Relaxed structures from a DFT study of CF2 adsorbed on bare Ir(111)

They can include metastable forms and reference structures, such as a clean host or a free molecule. Learned potentials proposed many of the starting structures, and made any amorphous part.

A slab (CF2Ir64), relaxed in r2SCAN+rVV10 with the first 32 atoms held:
67
Lattice="10.8437 0 0 -5.4218 9.3909 0 0 0 24" pbc="T T F"
Ir 0 1.565 5
Ir 2.711 1.565 5
Ir 5.422 1.565 5
Ir 8.133 1.565 5
Ir -1.355 3.913 5
Ir 1.355 3.913 5
Ir 4.066 3.913 5
Ir 6.777 3.913 5
Ir -2.711 6.261 5
Ir 0 6.261 5
Ir 2.711 6.261 5
Ir 5.422 6.261 5
Ir -4.066 8.608 5
Ir -1.355 8.608 5
Ir 1.355 8.608 5
Ir 4.066 8.608 5
Ir 1.355 0.783 7.213
Ir 4.066 0.783 7.213
Ir 6.777 0.783 7.213
Ir 9.488 0.783 7.213
Ir 0 3.13 7.213
Ir 2.711 3.13 7.213
Ir 5.422 3.13 7.213
Ir 8.133 3.13 7.213
Ir -1.355 5.478 7.213
Ir 1.355 5.478 7.213
Ir 4.066 5.478 7.213
Ir 6.777 5.478 7.213
Ir -2.711 7.826 7.213
Ir 0 7.826 7.213
Ir 2.711 7.826 7.213
Ir 5.422 7.826 7.213
Ir 0.009 0.003 9.39
Ir 2.714 0.003 9.392
Ir -1.343 2.347 9.39
Ir 4.066 2.348 9.39
Ir 6.783 2.344 9.389
Ir 1.362 2.359 9.407
Ir -2.698 4.691 9.393
Ir 0.018 4.685 9.407
Ir 2.699 4.681 9.41
Ir 5.418 4.69 9.393
Ir -4.061 7.039 9.386
Ir -1.346 7.034 9.392
Ir 1.362 7.032 9.392
Ir 4.067 7.032 9.39
Ir 0.006 9.388 9.388
Ir 2.717 9.388 9.388
Ir -0.009 1.548 11.558
Ir 2.73 1.543 11.559
Ir 5.429 1.561 11.563
Ir 8.134 1.559 11.562
Ir -1.373 3.906 11.562
Ir 4.092 3.907 11.562
Ir 6.781 3.91 11.56
Ir -2.712 6.261 11.562
Ir -0.003 6.283 11.559
Ir 2.719 6.278 11.558
Ir 5.429 6.26 11.561
Ir -4.063 8.603 11.561
Ir -1.352 8.606 11.56
Ir 1.362 8.611 11.561
Ir 4.073 8.605 11.561
Ir 1.362 3.914 11.82
C 1.349 3.906 13.682
F 1.674 2.908 14.467
F 1.012 4.898 14.471

A slab (CF2Ir64), relaxed in rev-vdW-DF2 with the first 32 atoms held:
67
Lattice="10.9141 0 0 -5.4571 9.4519 0 0 0 24.156" pbc="T T F"
Ir 0 1.575 5.033
Ir 2.729 1.575 5.033
Ir 5.457 1.575 5.033
Ir 8.186 1.575 5.033
Ir -1.364 3.938 5.033
Ir 1.364 3.938 5.033
Ir 4.092 3.938 5.033
Ir 6.821 3.938 5.033
Ir -2.729 6.302 5.033
Ir 0 6.302 5.033
Ir 2.729 6.302 5.033
Ir 5.457 6.302 5.033
Ir -4.092 8.664 5.033
Ir -1.364 8.664 5.033
Ir 1.364 8.664 5.033
Ir 4.092 8.664 5.033
Ir 1.364 0.788 7.26
Ir 4.092 0.788 7.26
Ir 6.821 0.788 7.26
Ir 9.55 0.788 7.26
Ir 0 3.15 7.26
Ir 2.729 3.15 7.26
Ir 5.457 3.15 7.26
Ir 8.186 3.15 7.26
Ir -1.364 5.514 7.26
Ir 1.364 5.514 7.26
Ir 4.092 5.514 7.26
Ir 6.821 5.514 7.26
Ir -2.729 7.877 7.26
Ir 0 7.877 7.26
Ir 2.729 7.877 7.26
Ir 5.457 7.877 7.26
Ir 0.013 0.001 9.449
Ir -1.35 2.368 9.449
Ir 5.459 4.722 9.448
Ir 1.374 2.363 9.462
Ir 4.099 2.356 9.454
Ir 6.825 2.357 9.45
Ir -2.719 4.727 9.452
Ir 0.004 4.731 9.45
Ir 2.731 4.724 9.452
Ir -4.083 7.086 9.452
Ir -1.353 7.091 9.466
Ir 1.358 7.082 9.458
Ir 4.094 7.086 9.452
Ir -2.722 9.445 9.452
Ir -0.002 9.439 9.46
Ir 2.727 9.446 9.451
Ir 0.007 1.578 11.639
Ir 2.749 1.56 11.639
Ir 5.462 1.584 11.64
Ir 8.203 1.584 11.635
Ir -1.358 3.937 11.635
Ir 4.096 3.935 11.638
Ir 6.822 3.924 11.637
Ir 1.362 3.955 11.64
Ir -2.781 6.272 11.624
Ir 2.741 6.295 11.642
Ir 5.447 6.298 11.634
Ir -4.092 8.664 11.636
Ir 1.426 8.693 11.617
Ir 4.111 8.669 11.634
Ir 0.002 6.306 11.77
Ir -1.351 8.663 11.773
C -0.665 7.488 13.333
F -1.593 6.956 14.183
F 0.273 8.025 14.173

A slab (CF2Ir64), relaxed in vdW-DF2 with the first 32 atoms held:
67
Lattice="11.2731 0 0 -5.6365 9.7628 0 0 0 24.9504" pbc="T T F"
Ir 0 1.627 5.198
Ir 2.818 1.627 5.198
Ir 5.637 1.627 5.198
Ir 8.455 1.627 5.198
Ir -1.409 4.068 5.198
Ir 1.409 4.068 5.198
Ir 4.227 4.068 5.198
Ir 7.045 4.068 5.198
Ir -2.818 6.509 5.198
Ir 0 6.509 5.198
Ir 2.818 6.509 5.198
Ir 5.637 6.509 5.198
Ir -4.227 8.949 5.198
Ir -1.409 8.949 5.198
Ir 1.409 8.949 5.198
Ir 4.227 8.949 5.198
Ir 1.409 0.814 7.499
Ir 4.227 0.814 7.499
Ir 7.045 0.814 7.499
Ir 9.864 0.814 7.499
Ir 0 3.254 7.499
Ir 2.818 3.254 7.499
Ir 5.637 3.254 7.499
Ir 8.455 3.254 7.499
Ir -1.409 5.695 7.499
Ir 1.409 5.695 7.499
Ir 4.227 5.695 7.499
Ir 7.045 5.695 7.499
Ir -2.818 8.136 7.499
Ir 0 8.136 7.499
Ir 2.818 8.136 7.499
Ir 5.637 8.136 7.499
Ir 0.012 0.006 9.754
Ir 1.415 2.445 9.773
Ir 4.229 2.434 9.76
Ir 7.044 2.437 9.756
Ir -1.396 2.45 9.754
Ir -2.811 4.886 9.757
Ir 0.002 4.894 9.758
Ir 2.814 4.883 9.759
Ir 5.631 4.879 9.752
Ir -4.221 7.322 9.757
Ir -1.401 7.328 9.775
Ir 1.394 7.317 9.764
Ir 4.223 7.322 9.758
Ir -0.008 9.748 9.767
Ir -2.812 9.758 9.758
Ir 2.813 9.76 9.754
Ir 0.004 1.634 12.02
Ir 2.844 1.604 12.022
Ir 5.635 1.637 12.023
Ir 8.473 1.641 12.015
Ir 7.04 4.049 12.018
Ir -1.406 4.073 12.016
Ir 1.396 4.099 12.023
Ir 4.223 4.066 12.018
Ir -2.899 6.471 11.997
Ir 2.824 6.506 12.026
Ir 5.615 6.507 12.013
Ir -4.228 8.952 12.017
Ir 1.486 8.991 11.989
Ir 4.247 8.959 12.013
Ir -0.008 6.517 12.199
Ir -1.402 8.949 12.206
C -0.694 7.735 13.772
F -1.636 7.196 14.639
F 0.259 8.281 14.626

A slab (Ir64), relaxed in rev-vdW-DF2 with the first 32 atoms held:
64
Lattice="10.9141 0 0 -5.4571 9.4519 0 0 0 24.156" pbc="T T F"
Ir 0 1.575 5.033
Ir 2.729 1.575 5.033
Ir 5.457 1.575 5.033
Ir 8.186 1.575 5.033
Ir -1.364 3.938 5.033
Ir 1.364 3.938 5.033
Ir 4.092 3.938 5.033
Ir 6.821 3.938 5.033
Ir -2.729 6.302 5.033
Ir 0 6.302 5.033
Ir 2.729 6.302 5.033
Ir 5.457 6.302 5.033
Ir -4.092 8.664 5.033
Ir -1.364 8.664 5.033
Ir 1.364 8.664 5.033
Ir 4.092 8.664 5.033
Ir 1.364 0.788 7.26
Ir 4.092 0.788 7.26
Ir 6.821 0.788 7.26
Ir 9.55 0.788 7.26
Ir 0 3.15 7.26
Ir 2.729 3.15 7.26
Ir 5.457 3.15 7.26
Ir 8.186 3.15 7.26
Ir -1.364 5.514 7.26
Ir 1.364 5.514 7.26
Ir 4.092 5.514 7.26
Ir 6.821 5.514 7.26
Ir -2.729 7.877 7.26
Ir 0 7.877 7.26
Ir 2.729 7.877 7.26
Ir 5.457 7.877 7.26
Ir -1.359 2.36 9.454
Ir 1.37 2.36 9.454
Ir 4.098 2.36 9.454
Ir 6.827 2.36 9.454
Ir -2.723 4.723 9.454
Ir 0.005 4.723 9.454
Ir 2.734 4.723 9.454
Ir 5.462 4.723 9.454
Ir -4.087 7.085 9.454
Ir -1.359 7.085 9.454
Ir 1.37 7.085 9.454
Ir 4.098 7.085 9.454
Ir -5.452 9.448 9.454
Ir -2.723 9.448 9.454
Ir 0.005 9.448 9.454
Ir 2.734 9.448 9.454
Ir 0.005 1.573 11.639
Ir 2.733 1.573 11.639
Ir 5.462 1.573 11.639
Ir 8.191 1.573 11.639
Ir -1.359 3.936 11.639
Ir 1.37 3.935 11.639
Ir 4.098 3.936 11.639
Ir 6.827 3.936 11.639
Ir -2.724 6.298 11.639
Ir 0.005 6.298 11.639
Ir 2.733 6.298 11.639
Ir 5.462 6.298 11.639
Ir -4.088 8.661 11.639
Ir -1.359 8.661 11.639
Ir 1.37 8.661 11.639
Ir 4.098 8.661 11.639

A slab (Ir64), relaxed in vdW-DF2 with the first 32 atoms held:
64
Lattice="11.2731 0 0 -5.6365 9.7628 0 0 0 24.9504" pbc="T T F"
Ir 0 1.627 5.198
Ir 2.818 1.627 5.198
Ir 5.637 1.627 5.198
Ir 8.455 1.627 5.198
Ir -1.409 4.068 5.198
Ir 1.409 4.068 5.198
Ir 4.227 4.068 5.198
Ir 7.045 4.068 5.198
Ir -2.818 6.509 5.198
Ir 0 6.509 5.198
Ir 2.818 6.509 5.198
Ir 5.637 6.509 5.198
Ir -4.227 8.949 5.198
Ir -1.409 8.949 5.198
Ir 1.409 8.949 5.198
Ir 4.227 8.949 5.198
Ir 1.409 0.814 7.499
Ir 4.227 0.814 7.499
Ir 7.045 0.814 7.499
Ir 9.864 0.814 7.499
Ir 0 3.254 7.499
Ir 2.818 3.254 7.499
Ir 5.637 3.254 7.499
Ir 8.455 3.254 7.499
Ir -1.409 5.695 7.499
Ir 1.409 5.695 7.499
Ir 4.227 5.695 7.499
Ir 7.045 5.695 7.499
Ir -2.818 8.136 7.499
Ir 0 8.136 7.499
Ir 2.818 8.136 7.499
Ir 5.637 8.136 7.499
Ir -1.406 2.439 9.76
Ir 1.412 2.439 9.76
Ir 4.23 2.439 9.76
Ir 7.048 2.439 9.76
Ir -2.816 4.88 9.76
Ir 0.002 4.88 9.76
Ir 2.82 4.88 9.76
Ir 5.639 4.88 9.76
Ir -4.225 7.32 9.76
Ir -1.407 7.32 9.76
Ir 1.412 7.32 9.76
Ir 4.23 7.32 9.76
Ir -5.634 9.761 9.76
Ir -2.816 9.761 9.76
Ir 0.002 9.761 9.76
Ir 2.821 9.761 9.76
Ir 0.004 1.625 12.022
Ir 2.822 1.625 12.022
Ir 5.64 1.625 12.022
Ir 8.459 1.625 12.022
Ir -1.405 4.066 12.022
Ir 1.413 4.065 12.022
Ir 4.232 4.066 12.022
Ir 7.05 4.066 12.022
Ir -2.815 6.506 12.022
Ir 0.004 6.506 12.022
Ir 2.822 6.506 12.022
Ir 5.64 6.506 12.022
Ir -4.223 8.947 12.022
Ir -1.405 8.947 12.022
Ir 1.413 8.947 12.022
Ir 4.232 8.947 12.022
